Relaxed structures from a DFT study of Ru(cyclo[CH2CHCHCHCHCH])(C6H6) adsorbed on Ru(10-11)

They can include metastable forms and reference structures, such as a clean host or a free molecule. Learned potentials proposed many of the starting structures, and made any amorphous part.

A slab (C12H13Ru97), relaxed in rev-vdW-DF2 with the first 48 atoms held:
122
Lattice="12.7002 0 0 -2.2867 12.4927 0 0 0 25" pbc="T T F"
Ru -0.196 1.928 6
Ru 6.154 1.928 6
Ru 1.54 4.01 6
Ru 7.89 4.01 6
Ru 3.275 6.092 6
Ru 9.625 6.092 6
Ru -1.339 8.174 6
Ru 5.011 8.174 6
Ru 0.396 10.256 6
Ru 6.746 10.256 6
Ru 2.132 12.338 6
Ru 8.482 12.338 6
Ru 2.401 1.528 6.343
Ru 8.751 1.528 6.343
Ru 4.136 3.61 6.343
Ru 10.486 3.61 6.343
Ru -0.478 5.692 6.343
Ru 5.872 5.692 6.343
Ru 1.257 7.774 6.343
Ru 7.607 7.774 6.343
Ru 2.993 9.856 6.343
Ru 9.343 9.856 6.343
Ru -1.622 11.938 6.343
Ru 4.728 11.938 6.343
Ru 4.419 1.61 8.058
Ru 10.769 1.61 8.058
Ru -0.196 3.692 8.058
Ru 6.154 3.692 8.058
Ru 1.54 5.774 8.058
Ru 7.89 5.774 8.058
Ru 3.275 7.856 8.058
Ru 9.625 7.856 8.058
Ru -1.339 9.939 8.058
Ru 5.011 9.939 8.058
Ru 0.396 12.021 8.058
Ru 6.746 12.021 8.058
Ru 0.665 1.21 8.401
Ru 7.015 1.21 8.401
Ru 2.401 3.292 8.401
Ru 8.751 3.292 8.401
Ru 4.136 5.374 8.401
Ru 10.486 5.374 8.401
Ru -0.478 7.456 8.401
Ru 5.872 7.456 8.401
Ru 1.257 9.539 8.401
Ru 7.607 9.539 8.401
Ru 2.993 11.621 8.401
Ru 9.343 11.621 8.401
Ru 9.034 1.312 10.138
Ru 10.763 3.376 10.145
Ru -0.209 5.461 10.136
Ru 1.532 7.514 10.095
Ru 3.255 9.639 10.114
Ru 9.608 9.634 10.149
Ru 5.033 11.708 10.117
Ru 2.693 1.292 10.168
Ru 4.404 3.399 10.16
Ru 6.136 5.484 10.169
Ru 7.855 7.549 10.166
Ru -1.334 11.688 10.164
Ru 5.274 0.922 10.47
Ru 11.653 0.88 10.486
Ru 0.677 2.957 10.489
Ru 7.001 2.999 10.473
Ru 2.395 5.06 10.497
Ru 8.732 5.069 10.469
Ru 10.455 7.142 10.472
Ru 4.117 7.168 10.498
Ru -0.493 9.208 10.461
Ru 5.832 9.238 10.511
Ru 1.251 11.314 10.518
Ru 7.614 11.308 10.488
Ru 7.335 0.989 12.12
Ru 2.723 3.057 12.148
Ru 9.059 3.051 12.141
Ru 10.771 5.115 12.137
Ru -0.215 7.184 12.124
Ru 1.463 9.149 12.094
Ru 7.909 9.29 12.148
Ru 3.408 11.518 12.133
Ru 0.971 0.958 12.15
Ru 4.432 5.122 12.177
Ru 6.167 7.234 12.192
Ru 9.635 11.331 12.157
Ru 9.895 0.605 12.412
Ru 5.311 2.687 12.42
Ru 11.61 2.672 12.407
Ru 0.622 4.724 12.408
Ru 7.028 4.739 12.425
Ru 8.747 6.82 12.424
Ru 10.449 8.858 12.415
Ru 5.923 11.041 12.422
Ru 2.364 6.755 12.53
Ru 3.647 0.57 12.608
Ru 4.089 8.997 12.561
Ru -0.449 10.848 12.605
Ru 2.053 10.533 13.855
C 3.743 6.525 14.229
C 4.667 7.673 14.244
C 1.128 0.85 14.275
H 4.214 5.518 14.35
H 5.754 7.434 14.355
C -1.471 11.924 14.401
C 2.529 1.237 14.461
H 10.166 11.654 14.513
H 0.367 1.557 14.636
H 2.726 2.3 14.652
C 2.389 6.706 14.693
C 4.246 8.935 14.798
C -0.51 10.994 14.907
C 3.49 0.298 14.964
H 1.865 5.795 15.008
H 5.031 9.632 15.105
C 2.899 9.163 15.328
H -0.875 10.037 15.29
H 4.41 0.698 15.397
H 0.964 8.141 15.442
C 0.801 11.445 15.353
C 2.039 7.913 15.546
H 2.925 9.802 16.225
H 1.166 11.061 16.313
H 2.173 7.597 16.605

A slab (C12H13Ru97), relaxed in rev-vdW-DF2 with the first 48 atoms held:
122
Lattice="12.7002 0 0 -2.2867 12.4927 0 0 0 25" pbc="T T F"
Ru -0.196 1.928 6
Ru 6.154 1.928 6
Ru 1.54 4.01 6
Ru 7.89 4.01 6
Ru 3.275 6.092 6
Ru 9.625 6.092 6
Ru -1.339 8.174 6
Ru 5.011 8.174 6
Ru 0.396 10.256 6
Ru 6.746 10.256 6
Ru 2.132 12.338 6
Ru 8.482 12.338 6
Ru 2.401 1.528 6.343
Ru 8.751 1.528 6.343
Ru 4.136 3.61 6.343
Ru 10.486 3.61 6.343
Ru -0.478 5.692 6.343
Ru 5.872 5.692 6.343
Ru 1.257 7.774 6.343
Ru 7.607 7.774 6.343
Ru 2.993 9.856 6.343
Ru 9.343 9.856 6.343
Ru -1.622 11.938 6.343
Ru 4.728 11.938 6.343
Ru 4.419 1.61 8.058
Ru 10.769 1.61 8.058
Ru -0.196 3.692 8.058
Ru 6.154 3.692 8.058
Ru 1.54 5.774 8.058
Ru 7.89 5.774 8.058
Ru 3.275 7.856 8.058
Ru 9.625 7.856 8.058
Ru -1.339 9.939 8.058
Ru 5.011 9.939 8.058
Ru 0.396 12.021 8.058
Ru 6.746 12.021 8.058
Ru 0.665 1.21 8.401
Ru 7.015 1.21 8.401
Ru 2.401 3.292 8.401
Ru 8.751 3.292 8.401
Ru 4.136 5.374 8.401
Ru 10.486 5.374 8.401
Ru -0.478 7.456 8.401
Ru 5.872 7.456 8.401
Ru 1.257 9.539 8.401
Ru 7.607 9.539 8.401
Ru 2.993 11.621 8.401
Ru 9.343 11.621 8.401
Ru 2.68 1.295 10.142
Ru 9.015 1.309 10.126
Ru 4.399 3.378 10.147
Ru 10.771 3.386 10.145
Ru -0.209 5.462 10.15
Ru 1.538 7.541 10.138
Ru 5.001 11.717 10.124
Ru 6.149 5.466 10.157
Ru 7.879 7.541 10.153
Ru 3.268 9.619 10.162
Ru 9.612 9.632 10.159
Ru -1.334 11.704 10.18
Ru 5.28 0.886 10.486
Ru 11.634 0.891 10.485
Ru 0.674 2.939 10.498
Ru 7.007 2.983 10.477
Ru 2.388 5.058 10.483
Ru 8.744 5.065 10.471
Ru 4.117 7.145 10.471
Ru 10.481 7.157 10.481
Ru -0.479 9.234 10.476
Ru 5.856 9.235 10.476
Ru 1.284 11.313 10.505
Ru 7.584 11.312 10.472
Ru 7.324 1.008 12.138
Ru 9.048 3.069 12.13
Ru 4.436 5.128 12.143
Ru 10.788 5.133 12.143
Ru -0.175 7.203 12.14
Ru 6.169 7.181 12.125
Ru 7.921 9.27 12.13
Ru 9.586 11.362 12.14
Ru 0.975 0.963 12.221
Ru 2.712 3.056 12.151
Ru 1.535 9.293 12.171
Ru 3.351 11.329 12.202
Ru 9.888 0.657 12.381
Ru 5.265 2.676 12.412
Ru 11.619 2.688 12.41
Ru 7.007 4.74 12.434
Ru 0.655 4.754 12.426
Ru 2.364 6.808 12.412
Ru 8.73 6.797 12.427
Ru 10.463 8.833 12.426
Ru 3.628 0.619 12.486
Ru -0.537 10.828 12.536
Ru 5.993 11.023 12.544
Ru 4.144 8.805 12.552
Ru 1.446 11.357 14.059
H 9.403 11.949 14.07
C -2.16 12.016 14.145
C 0.663 0.842 14.389
C 6.327 9.843 14.447
C 3.631 10.944 14.421
C 4.838 11.789 14.42
H -0.115 1.616 14.521
C 5.174 8.938 14.511
C -1.459 10.816 14.541
H 6.977 0.368 14.607
C 3.851 9.485 14.59
H 7.314 9.412 14.658
H 10.625 9.916 14.695
C 6.138 11.242 14.67
H 5.35 7.934 14.908
H 6.945 11.882 15.035
H 2.463 1.806 15.134
H 3.071 8.913 15.098
H 2.909 11.398 15.232
C 1.785 0.981 15.413
C -0.257 10.933 15.353
C 0.278 12.203 15.703
H 0.064 10.032 15.888
H 1.317 1.298 16.371
H 0.896 12.257 16.605

A slab (C12H13Ru97), relaxed in rev-vdW-DF2 with the first 48 atoms held:
122
Lattice="12.7002 0 0 -2.2867 12.4927 0 0 0 25" pbc="T T F"
Ru -0.196 1.928 6
Ru 6.154 1.928 6
Ru 1.54 4.01 6
Ru 7.89 4.01 6
Ru 3.275 6.092 6
Ru 9.625 6.092 6
Ru -1.339 8.174 6
Ru 5.011 8.174 6
Ru 0.396 10.256 6
Ru 6.746 10.256 6
Ru 2.132 12.338 6
Ru 8.482 12.338 6
Ru 2.401 1.528 6.343
Ru 8.751 1.528 6.343
Ru 4.136 3.61 6.343
Ru 10.486 3.61 6.343
Ru -0.478 5.692 6.343
Ru 5.872 5.692 6.343
Ru 1.257 7.774 6.343
Ru 7.607 7.774 6.343
Ru 2.993 9.856 6.343
Ru 9.343 9.856 6.343
Ru -1.622 11.938 6.343
Ru 4.728 11.938 6.343
Ru 4.419 1.61 8.058
Ru 10.769 1.61 8.058
Ru -0.196 3.692 8.058
Ru 6.154 3.692 8.058
Ru 1.54 5.774 8.058
Ru 7.89 5.774 8.058
Ru 3.275 7.856 8.058
Ru 9.625 7.856 8.058
Ru -1.339 9.939 8.058
Ru 5.011 9.939 8.058
Ru 0.396 12.021 8.058
Ru 6.746 12.021 8.058
Ru 0.665 1.21 8.401
Ru 7.015 1.21 8.401
Ru 2.401 3.292 8.401
Ru 8.751 3.292 8.401
Ru 4.136 5.374 8.401
Ru 10.486 5.374 8.401
Ru -0.478 7.456 8.401
Ru 5.872 7.456 8.401
Ru 1.257 9.539 8.401
Ru 7.607 9.539 8.401
Ru 2.993 11.621 8.401
Ru 9.343 11.621 8.401
Ru 2.677 1.297 10.138
Ru 9.025 1.281 10.132
Ru 4.412 3.387 10.139
Ru 10.764 3.386 10.135
Ru -0.216 5.462 10.136
Ru 6.161 5.463 10.144
Ru 7.876 7.546 10.141
Ru 9.617 9.626 10.138
Ru 1.536 7.546 10.158
Ru 3.266 9.616 10.152
Ru -1.342 11.704 10.166
Ru 4.996 11.712 10.153
Ru 5.259 0.902 10.481
Ru 11.647 0.898 10.503
Ru 0.67 2.961 10.473
Ru 7.027 2.972 10.486
Ru 8.77 5.048 10.496
Ru 2.39 5.059 10.478
Ru 4.135 7.137 10.476
Ru 10.482 7.122 10.494
Ru -0.498 9.227 10.474
Ru 5.867 9.225 10.472
Ru 1.245 11.31 10.479
Ru 7.607 11.315 10.484
Ru 7.278 0.937 12.132
Ru 2.719 3.092 12.139
Ru 4.456 5.136 12.138
Ru -0.173 7.22 12.15
Ru 6.167 7.212 12.143
Ru 1.561 9.257 12.125
Ru 7.893 9.303 12.141
Ru 3.305 11.346 12.138
Ru 1.001 0.902 12.237
Ru 9.048 2.991 12.186
Ru 9.616 11.364 12.172
Ru 10.753 5.098 12.259
Ru 5.29 2.711 12.398
Ru 11.746 2.738 12.446
Ru 0.667 4.768 12.398
Ru 7.022 4.768 12.439
Ru 2.405 6.819 12.433
Ru 8.727 6.876 12.405
Ru 4.131 8.888 12.428
Ru 10.445 8.889 12.409
Ru 5.849 10.963 12.417
Ru 9.814 0.452 12.484
Ru 3.665 0.611 12.549
Ru -0.473 10.875 12.55
Ru 11.661 1.047 14.01
C 8.802 3.845 14.174
C 8.676 2.421 14.322
C 1.286 0.538 14.401
C 2.49 1.383 14.438
H 7.884 4.469 14.368
C 10.111 4.497 14.361
H 7.658 2.032 14.469
C 0.533 11.026 14.521
C 1.689 11.927 14.457
H 2.344 2.455 14.625
H 10.008 5.57 14.605
C -0.789 11.573 14.583
C 3.789 0.835 14.68
H 2.675 11.496 14.672
H 0.706 10.022 14.919
H 4.601 1.471 15.041
C 9.735 1.627 14.99
H 0.525 0.979 15.149
H -1.579 11.006 15.08
H -0.636 4.103 15.265
C 11.01 3.815 15.411
H 9.372 0.717 15.482
C 10.87 2.301 15.559
H 10.721 4.249 16.394
H 11.219 1.927 16.53
